Relaxed surfaces of ScSnBa (P4/nmm)

Miller indices refer to the conventional cell with roughly a = 4.8 Å, c = 8.6 Å. A slab's termination, or an adsorbate's site, needn't be the most stable one. Unless it was free, the lattice is the bulk crystal's, which may come from another functional.

A (001) slab (4 Ba, 4 Sc and 4 Sn atoms), relaxed in r2SCAN+rVV10:
12
Lattice="4.8313 0 0 0 4.8313 0 0 0 30.5455" pbc="T T F"
Ba 1.208 1.208 7.889
Sn 3.623 3.623 9.118
Sc 3.623 1.208 10.929
Sc 1.208 3.623 10.929
Sn 1.208 1.208 12.77
Ba 3.623 3.623 13.938
Ba 1.208 1.208 16.607
Sn 3.623 3.623 17.776
Sc 3.623 1.208 19.616
Sc 1.208 3.623 19.616
Sn 1.208 1.208 21.427
Ba 3.623 3.623 22.657

A (111) slab (16 Ba, 16 Sc and 16 Sn atoms), relaxed in r2SCAN+rVV10:
48
Lattice="6.8325 0 0 0 18.7022 0 0 0 27.1763" pbc="T T F"
Ba 0 2.306 8.105
Ba 3.416 11.658 8.105
Sn 3.416 1.34 8.239
Sn 0 10.691 8.239
Sc 1.653 8.411 9.033
Sc 5.18 8.411 9.033
Sc 1.763 17.762 9.033
Sc 5.069 17.762 9.033
Ba 3.416 4.848 9.128
Ba 0 14.199 9.128
Sn 0 5.916 9.581
Sn 3.416 15.267 9.581
Sn 0 0.07 11.226
Sn 3.416 9.421 11.226
Ba 3.416 1.121 11.704
Ba 0 10.472 11.704
Sc 1.712 6.997 11.894
Sc 5.12 6.997 11.894
Sc 1.704 16.348 11.894
Sc 5.128 16.348 11.894
Ba 0 3.587 12.373
Ba 3.416 12.938 12.373
Sn 3.416 4.754 12.916
Sn 0 14.106 12.916
Sn 0 7.707 14.26
Sn 3.416 17.059 14.26
Ba 3.416 8.875 14.803
Ba 0 18.226 14.803
Sc 1.704 5.465 15.283
Sc 5.128 5.465 15.283
Sc 1.712 14.816 15.283
Sc 5.12 14.816 15.283
Ba 3.416 1.99 15.472
Ba 0 11.341 15.472
Sn 0 3.041 15.95
Sn 3.416 12.392 15.95
Sn 3.416 6.546 17.596
Sn 0 15.897 17.596
Ba 0 7.614 18.049
Ba 3.416 16.965 18.049
Sc 1.763 4.051 18.144
Sc 5.069 4.051 18.144
Sc 1.653 13.402 18.144
Sc 5.18 13.402 18.144
Sn 3.416 1.77 18.937
Sn 0 11.122 18.937
Ba 0 0.804 19.071
Ba 3.416 10.155 19.071

A (111) slab (24 Ba, 24 Sc and 24 Sn atoms), relaxed in r2SCAN+rVV10:
72
Lattice="6.8325 0 0 0 18.7022 0 0 0 33.5365" pbc="T T F"
Ba 0 2.273 8.104
Ba 3.416 11.624 8.104
Sn 3.416 1.293 8.223
Sn 0 10.644 8.223
Sc 1.645 8.365 9.04
Sc 5.188 8.365 9.04
Sc 1.771 17.716 9.04
Sc 5.061 17.716 9.04
Ba 3.416 4.814 9.171
Ba 0 14.165 9.171
Sn 0 5.89 9.632
Sn 3.416 15.241 9.632
Sn 0 0.018 11.195
Sn 3.416 9.369 11.195
Ba 3.416 1.126 11.708
Ba 0 10.477 11.708
Sc 1.695 6.972 11.982
Sc 5.138 6.972 11.982
Sc 1.722 16.323 11.982
Sc 5.111 16.323 11.982
Ba 0 3.539 12.396
Ba 3.416 12.89 12.396
Sn 3.416 4.681 12.912
Sn 0 14.032 12.912
Sn 0 7.946 14.3
Sn 3.416 17.297 14.3
Ba 3.416 9.058 14.747
Ba 0 18.409 14.747
Sc 1.7 5.623 15.203
Sc 5.132 5.623 15.203
Sc 1.716 14.975 15.203
Sc 5.116 14.975 15.203
Ba 3.416 2.194 15.642
Ba 0 11.546 15.642
Sn 0 3.272 16.053
Sn 3.416 12.623 16.053
Sn 3.416 6.694 17.483
Sn 0 16.045 17.483
Ba 0 7.771 17.894
Ba 3.416 17.122 17.894
Sc 1.716 4.342 18.334
Sc 5.116 4.342 18.334
Sc 1.7 13.693 18.334
Sc 5.132 13.693 18.334
Ba 0 0.908 18.789
Ba 3.416 10.259 18.789
Sn 3.416 2.019 19.237
Sn 0 11.371 19.237
Sn 0 5.284 20.624
Sn 3.416 14.636 20.624
Ba 3.416 6.427 21.14
Ba 0 15.778 21.14
Sc 1.722 2.994 21.554
Sc 5.111 2.994 21.554
Sc 1.695 12.345 21.554
Sc 5.138 12.345 21.554
Ba 0 8.839 21.829
Ba 3.416 18.191 21.829
Sn 0 0.596 22.341
Sn 3.416 9.947 22.341
Sn 3.416 4.076 23.905
Sn 0 13.427 23.905
Ba 0 5.152 24.366
Ba 3.416 14.503 24.366
Sc 1.771 1.601 24.497
Sc 5.061 1.601 24.497
Sc 1.645 10.952 24.497
Sc 5.188 10.952 24.497
Sn 0 8.673 25.313
Sn 3.416 18.024 25.313
Ba 3.416 7.693 25.433
Ba 0 17.044 25.433

A (201) slab (12 Ba, 12 Sc and 12 Sn atoms, net moment 1.2 μB), relaxed in r2SCAN+rVV10:
36
Lattice="4.8313 0 0 0 18.0674 0 0 0 29.0538" pbc="T T F"
Ba 3.623 15.007 7.788
Sn 1.208 6.903 8.374
Sc 3.623 8.235 8.806
Sc 1.208 17.469 9.018
Sn 3.623 0.851 9.4
Ba 1.208 10.979 9.425
Ba 3.623 4.586 9.77
Sn 1.208 14.777 10.411
Sc 1.208 7.543 11.206
Sc 3.623 16.531 11.172
Sn 3.623 9.324 11.607
Ba 1.208 1.425 11.975
Ba 3.623 12.952 12.426
Sn 1.208 5.024 12.792
Sc 1.208 15.846 13.331
Sc 3.623 6.77 13.402
Sn 3.623 17.567 13.98
Ba 1.208 9.726 14.272
Ba 3.623 3.174 14.781
Sn 1.208 13.401 15.073
Sc 1.208 6.13 15.652
Sc 3.623 15.121 15.722
Sn 3.623 7.876 16.262
Ba 1.208 18.015 16.628
Ba 3.623 11.475 17.079
Sn 1.208 3.576 17.447
Sc 3.623 5.357 17.848
Sc 1.208 14.436 17.882
Sn 3.623 16.19 18.643
Ba 1.208 8.314 19.283
Ba 3.623 1.921 19.628
Sn 1.208 12.049 19.654
Sc 3.623 13.498 20.036
Sc 1.208 4.665 20.248
Sn 3.623 5.997 20.68
Ba 1.208 15.96 21.266

A (110) slab (12 Ba, 12 Sc and 12 Sn atoms), relaxed in r2SCAN+rVV10 with the first 16 atoms held:
36
Lattice="6.8325 0 0 0 17.4095 0 0 0 26.0487" pbc="T T F"
Sc 1.708 0 11.316
Sc 5.124 0 11.316
Sc 1.708 8.705 11.316
Sc 5.124 8.705 11.316
Sn 3.416 1.84 13.024
Ba 0 3.02 13.024
Ba 3.416 5.684 13.024
Sn 0 6.865 13.024
Sn 3.416 10.544 13.024
Ba 0 11.725 13.024
Ba 3.416 14.389 13.024
Sn 0 15.57 13.024
Sc 1.708 0 14.732
Sc 5.124 0 14.732
Sc 1.708 8.705 14.732
Sc 5.124 8.705 14.732
Sc 1.708 8.705 8.253
Sc 5.124 8.705 8.253
Ba 3.416 2.395 9.125
Ba 0 15.015 9.125
Ba 0 5.486 9.592
Sn 3.416 6.709 9.598
Sn 0 10.7 9.598
Ba 3.416 11.924 9.592
Sn 0 1.726 9.693
Sn 3.416 15.684 9.693
Sn 3.416 6.978 16.356
Sn 0 10.431 16.356
Sn 0 1.995 16.451
Ba 3.416 3.219 16.457
Ba 0 14.191 16.457
Sn 3.416 15.414 16.451
Ba 0 6.309 16.924
Ba 3.416 11.101 16.924
Sc 1.708 0 17.797
Sc 5.124 0 17.797

A (101) slab (12 Ba, 12 Sc and 12 Sn atoms), relaxed in r2SCAN+rVV10 with the first 12 atoms held:
36
Lattice="4.8313 0 0 0 19.9112 0 0 0 27.8264" pbc="T T F"
Ba 3.623 0.867 12.124
Ba 3.623 10.823 12.124
Ba 1.208 7.321 12.944
Ba 1.208 17.277 12.944
Sc 1.208 3.508 13.59
Sc 1.208 13.464 13.59
Sn 3.623 5.117 14.483
Sn 3.623 15.072 14.483
Sn 1.208 0.727 14.809
Sn 1.208 10.683 14.809
Sc 3.623 2.336 15.702
Sc 3.623 12.291 15.702
Ba 3.623 3.626 7.935
Ba 3.623 13.582 7.935
Ba 1.208 9.599 8.553
Ba 1.208 19.554 8.553
Sc 1.208 5.867 9.684
Sc 1.208 15.823 9.684
Sn 3.623 7.449 10.159
Sn 3.623 17.405 10.159
Sn 1.208 3.009 10.544
Sn 1.208 12.964 10.544
Sc 3.623 4.641 11.548
Sc 3.623 14.596 11.548
Ba 3.623 8.385 16.279
Ba 3.623 18.341 16.279
Ba 1.208 4.794 17.633
Ba 1.208 14.75 17.633
Sc 1.208 0.942 17.783
Sc 1.208 10.897 17.783
Sn 3.623 2.229 18.638
Sn 3.623 12.184 18.638
Sn 1.208 8.189 18.917
Sn 1.208 18.145 18.917
Sc 3.623 9.533 19.784
Sc 3.623 19.489 19.784

A (103) slab (20 Ba, 20 Sc and 20 Sn atoms), relaxed in r2SCAN+rVV10:
60
Lattice="4.8313 0 0 0 33.814 0 0 0 27.6602" pbc="T T F"
Ba 3.623 12.345 8.267
Sn 1.208 14.959 8.298
Ba 3.623 29.252 8.267
Sn 1.208 31.866 8.298
Sc 1.208 0.897 8.478
Sc 1.208 17.804 8.478
Ba 1.208 4.701 9.302
Ba 1.208 21.608 9.302
Sc 3.623 15.906 9.639
Sc 3.623 32.813 9.639
Sn 3.623 2.086 9.683
Sn 3.623 18.993 9.683
Ba 3.623 8.245 10.541
Sn 1.208 10.878 10.536
Ba 3.623 25.152 10.541
Sn 1.208 27.785 10.536
Sc 1.208 13.788 10.99
Sc 1.208 30.695 10.99
Ba 1.208 0.542 12.089
Sc 3.623 11.715 12.14
Ba 1.208 17.449 12.089
Sc 3.623 28.622 12.14
Sn 3.623 14.758 12.48
Sn 3.623 31.665 12.48
Sn 1.208 6.661 12.721
Sn 1.208 23.568 12.721
Ba 3.623 4.017 12.879
Ba 3.623 20.924 12.879
Sc 1.208 9.639 13.281
Sc 1.208 26.546 13.281
Sc 3.623 7.608 14.379
Sc 3.623 24.515 14.379
Ba 1.208 13.23 14.781
Ba 1.208 30.137 14.781
Sn 3.623 10.586 14.939
Sn 3.623 27.493 14.939
Sn 1.208 2.489 15.18
Sn 1.208 19.396 15.18
Sc 1.208 5.532 15.52
Sc 1.208 22.439 15.52
Ba 3.623 16.705 15.571
Ba 3.623 33.612 15.571
Sc 3.623 3.458 16.67
Sc 3.623 20.365 16.67
Sn 3.623 6.369 17.124
Ba 1.208 9.002 17.119
Sn 3.623 23.276 17.124
Ba 1.208 25.909 17.119
Sc 1.208 1.341 18.022
Sn 1.208 15.161 17.978
Sc 1.208 18.248 18.022
Sn 1.208 32.068 17.978
Ba 3.623 12.546 18.359
Ba 3.623 29.453 18.359
Sc 3.623 16.35 19.182
Sc 3.623 33.257 19.182
Sn 3.623 2.288 19.363
Ba 1.208 4.902 19.393
Sn 3.623 19.195 19.363
Ba 1.208 21.809 19.393

A (100) slab (12 Ba, 12 Sc and 12 Sn atoms), relaxed in r2SCAN+rVV10:
36
Lattice="4.8313 0 0 0 17.4095 0 0 0 27.8783" pbc="T T F"
Ba 3.623 2.796 7.676
Ba 3.623 11.5 7.676
Sc 1.208 8.38 7.988
Sc 1.208 17.085 7.988
Sn 3.623 6.773 8.054
Sn 3.623 15.477 8.054
Sn 1.208 1.75 10.181
Sn 1.208 10.455 10.181
Ba 1.208 5.546 10.35
Sc 3.623 8.612 10.382
Ba 1.208 14.251 10.35
Sc 3.623 17.317 10.382
Ba 3.623 2.999 12.646
Ba 3.623 11.704 12.646
Sc 1.208 8.671 12.718
Sc 1.208 17.376 12.718
Sn 3.623 6.83 12.815
Sn 3.623 15.535 12.815
Sn 1.208 1.874 15.063
Sn 1.208 10.579 15.063
Sc 3.623 0.033 15.16
Ba 1.208 5.705 15.232
Sc 3.623 8.738 15.16
Ba 1.208 14.41 15.232
Sc 1.208 0.093 17.496
Ba 3.623 3.159 17.528
Sc 1.208 8.798 17.496
Ba 3.623 11.864 17.528
Sn 3.623 6.955 17.697
Sn 3.623 15.659 17.697
Sn 1.208 1.932 19.824
Sn 1.208 10.637 19.824
Sc 3.623 0.325 19.89
Sc 3.623 9.029 19.89
Ba 1.208 5.909 20.203
Ba 1.208 14.614 20.203

A (221) slab (16 Ba, 16 Sc and 16 Sn atoms, net moment 0.6 μB), relaxed in r2SCAN+rVV10 with the first 18 atoms held:
48
Lattice="6.8325 0 0 3.4162 17.7415 0 0 0 28.855" pbc="T T F"
Ba 6.832 13.133 12.347
Sn 3.416 14.292 12.574
Sc 1.708 7.226 12.928
Sc 5.124 7.226 12.928
Sn 3.416 0.161 13.283
Ba 6.832 1.319 13.51
Ba 3.416 3.933 14.023
Sn 6.832 5.092 14.25
Sc 5.124 15.768 14.605
Sc 8.541 15.768 14.605
Sn 3.416 8.702 14.959
Ba 6.832 9.861 15.186
Ba 3.416 12.475 15.699
Sn 6.832 13.634 15.927
Sc 1.708 6.568 16.281
Sc 5.124 6.568 16.281
Sn 3.416 17.244 16.635
Ba 3.416 0.661 16.862
Ba 6.832 11.059 8.232
Sc 5.122 16.983 8.251
Sc 8.543 16.983 8.251
Sn 3.416 10.079 8.484
Ba 3.416 13.668 8.948
Sn 6.832 14.766 9.192
Sc 1.771 8.03 9.742
Sc 5.062 8.03 9.742
Sn 6.832 0.939 9.969
Ba 3.416 2.05 10.122
Ba 6.832 4.64 10.56
Sn 3.416 5.756 10.844
Sc 5.128 16.419 11.237
Sc 8.537 16.419 11.237
Sn 6.832 9.427 11.656
Ba 3.416 10.618 11.956
Ba 6.832 3.102 17.268
Sn 3.416 4.37 17.535
Sc 5.119 15.126 17.881
Sc 8.546 15.126 17.881
Sn 6.832 7.941 18.409
Ba 3.416 9.28 18.671
Sn 3.416 13.083 19.145
Sc 1.637 5.648 19.52
Sc 5.196 5.648 19.52
Ba 6.832 12.523 19.742
Sn 6.832 16.512 19.829
Ba 3.416 17.234 20.451
Sn 6.832 3.491 20.683
Ba 3.416 2.419 20.815

A (102) slab (16 Ba, 16 Sc and 16 Sn atoms), relaxed in r2SCAN+rVV10:
48
Lattice="4.8313 0 0 0 26.0106 0 0 0 27.1179" pbc="T T F"
Sc 1.208 10.388 8.158
Sc 1.208 23.393 8.158
Ba 1.208 1.25 8.345
Ba 1.208 14.255 8.345
Sn 1.208 7.586 8.564
Sn 1.208 20.591 8.564
Ba 3.623 5.002 8.856
Ba 3.623 18.007 8.856
Sn 3.623 11.735 9.167
Sn 3.623 24.741 9.167
Sc 3.623 8.708 9.675
Sc 3.623 21.713 9.675
Sn 1.208 3.733 11.303
Sn 1.208 16.738 11.303
Sc 1.208 6.716 11.369
Sc 1.208 19.721 11.369
Ba 1.208 10.565 11.794
Ba 1.208 23.571 11.794
Ba 3.623 1.162 11.947
Ba 3.623 14.167 11.947
Sn 3.623 7.964 12.633
Sn 3.623 20.969 12.633
Sc 3.623 4.904 12.833
Sc 3.623 17.909 12.833
Sc 1.208 3.159 14.285
Sc 1.208 16.165 14.285
Sn 1.208 0.099 14.485
Sn 1.208 13.105 14.485
Ba 1.208 6.901 15.171
Ba 1.208 19.906 15.171
Ba 3.623 10.503 15.324
Ba 3.623 23.508 15.324
Sc 3.623 1.347 15.749
Sc 3.623 14.352 15.749
Sn 3.623 4.33 15.815
Sn 3.623 17.335 15.815
Sc 1.208 12.36 17.443
Sc 1.208 25.366 17.443
Sn 1.208 9.333 17.951
Sn 1.208 22.338 17.951
Ba 1.208 3.061 18.262
Ba 1.208 16.067 18.262
Sn 3.623 0.477 18.554
Sn 3.623 13.483 18.554
Ba 3.623 6.813 18.773
Ba 3.623 19.819 18.773
Sc 3.623 10.681 18.96
Sc 3.623 23.686 18.96

A (112) slab (16 Ba, 16 Sc and 16 Sn atoms), relaxed in r2SCAN+rVV10:
48
Lattice="6.8325 0 0 0 22.1319 0 0 0 24.9044" pbc="T T F"
Ba 0 1.826 7.94
Ba 0 12.892 7.94
Sn 3.416 7.411 8.519
Sn 3.416 18.477 8.519
Sc 1.691 5.092 8.6
Sc 5.141 5.092 8.6
Ba 0 8.299 8.645
Sc 1.691 16.158 8.6
Sc 5.141 16.158 8.6
Ba 0 19.364 8.645
Sn 3.416 2.738 8.875
Sn 3.416 13.804 8.875
Ba 3.416 10.43 10.314
Ba 3.416 21.496 10.314
Sn 0 5.11 11.018
Sn 0 16.176 11.018
Sn 0 0.155 11.092
Sn 0 11.221 11.092
Sc 1.7 2.667 11.307
Sc 5.133 2.667 11.307
Sc 1.7 13.733 11.307
Sc 5.133 13.733 11.307
Ba 3.416 6.07 11.851
Ba 3.416 17.136 11.851
Ba 0 8.144 13.054
Ba 0 19.21 13.054
Sc 1.716 0.481 13.597
Sc 5.116 0.481 13.597
Sc 1.716 11.547 13.597
Sc 5.116 11.547 13.597
Sn 3.416 2.994 13.812
Sn 3.416 14.06 13.812
Sn 3.416 9.105 13.886
Sn 3.416 20.17 13.886
Ba 0 3.784 14.59
Ba 0 14.85 14.59
Sn 0 0.41 16.029
Sn 0 11.476 16.029
Ba 3.416 5.916 16.259
Sc 1.725 9.122 16.304
Sc 5.107 9.122 16.304
Ba 3.416 16.982 16.259
Sc 1.725 20.188 16.304
Sc 5.107 20.188 16.304
Sn 0 6.803 16.385
Sn 0 17.869 16.385
Ba 3.416 1.322 16.965
Ba 3.416 12.388 16.965

A (101) slab (12 Ba, 12 Sc and 12 Sn atoms), relaxed in r2SCAN+rVV10:
36
Lattice="4.8313 0 0 0 19.9112 0 0 0 28.1462" pbc="T T F"
Sn 1.208 8.298 8.216
Sn 1.208 18.253 8.216
Sc 3.623 9.502 8.956
Sc 3.623 19.457 8.956
Ba 3.623 5.848 9.215
Ba 3.623 15.804 9.215
Ba 1.208 1.997 10.221
Ba 1.208 11.953 10.221
Sc 1.208 8.26 11.137
Sc 1.208 18.216 11.137
Sn 3.623 9.876 11.928
Sn 3.623 19.832 11.928
Sn 1.208 5.411 12.02
Sn 1.208 15.367 12.02
Sc 3.623 7.012 13.082
Sc 3.623 16.968 13.082
Ba 3.623 3.203 13.523
Ba 3.623 13.159 13.523
Ba 1.208 9.674 14.624
Ba 1.208 19.63 14.624
Sc 1.208 5.866 15.064
Sc 1.208 15.821 15.064
Sn 3.623 7.467 16.126
Sn 3.623 17.422 16.126
Sn 1.208 3.001 16.218
Sn 1.208 12.957 16.218
Sc 3.623 4.618 17.01
Sc 3.623 14.573 17.01
Ba 3.623 0.925 17.925
Ba 3.623 10.88 17.925
Ba 1.208 7.029 18.931
Ba 1.208 16.985 18.931
Sc 1.208 3.376 19.19
Sc 1.208 13.331 19.19
Sn 3.623 4.58 19.93
Sn 3.623 14.535 19.93

A (103) slab (20 Ba, 20 Sc and 20 Sn atoms), relaxed in r2SCAN+rVV10 with the first 28 atoms held:
60
Lattice="4.8313 0 0 0 33.814 0 0 0 30.1477" pbc="T T F"
Sn 3.623 14.748 12.298
Sn 3.623 31.655 12.298
Sn 1.208 6.641 12.875
Sn 1.208 23.548 12.875
Ba 3.623 3.962 13.106
Ba 3.623 20.869 13.106
Sc 1.208 9.659 13.208
Sc 1.208 26.566 13.208
Sc 3.623 7.588 14.452
Sc 3.623 24.495 14.452
Ba 1.208 13.285 14.554
Ba 1.208 30.192 14.554
Sn 3.623 10.606 14.785
Sn 3.623 27.513 14.785
Sn 1.208 2.499 15.362
Sn 1.208 19.406 15.362
Ba 3.623 16.727 15.594
Ba 3.623 33.634 15.594
Sc 1.208 5.517 15.696
Sc 1.208 22.424 15.696
Sc 3.623 3.446 16.939
Sc 3.623 20.353 16.939
Ba 1.208 9.143 17.041
Ba 1.208 26.05 17.041
Sn 3.623 6.464 17.273
Sn 3.623 23.371 17.273
Sn 1.208 15.264 17.85
Sn 1.208 32.171 17.85
Ba 3.623 29.209 8.131
Sn 1.208 31.858 8.143
Sc 1.208 0.893 8.467
Ba 1.208 4.664 9.476
Sc 3.623 32.778 9.511
Sn 3.623 2.052 9.733
Sn 1.208 27.654 10.384
Ba 3.623 8.255 10.551
Sn 1.208 10.882 10.556
Ba 3.623 24.964 10.595
Sc 1.208 30.622 10.807
Sc 1.208 13.681 10.959
Sc 3.623 11.722 11.99
Ba 1.208 17.387 11.958
Sc 3.623 28.595 11.959
Ba 1.208 0.489 12.065
Ba 3.623 29.523 18.083
Sc 1.208 1.418 18.188
Ba 3.623 12.625 18.19
Sc 1.208 18.29 18.158
Sc 3.623 16.331 19.189
Sc 3.623 33.205 19.341
Ba 1.208 5.049 19.553
Sn 3.623 19.131 19.591
Ba 1.208 21.758 19.596
Sn 3.623 2.358 19.764
Sn 1.208 27.96 20.415
Sc 1.208 31.048 20.637
Ba 3.623 25.348 20.673
Sc 3.623 29.119 21.681
Ba 1.208 0.803 22.016
Sn 3.623 31.968 22.004
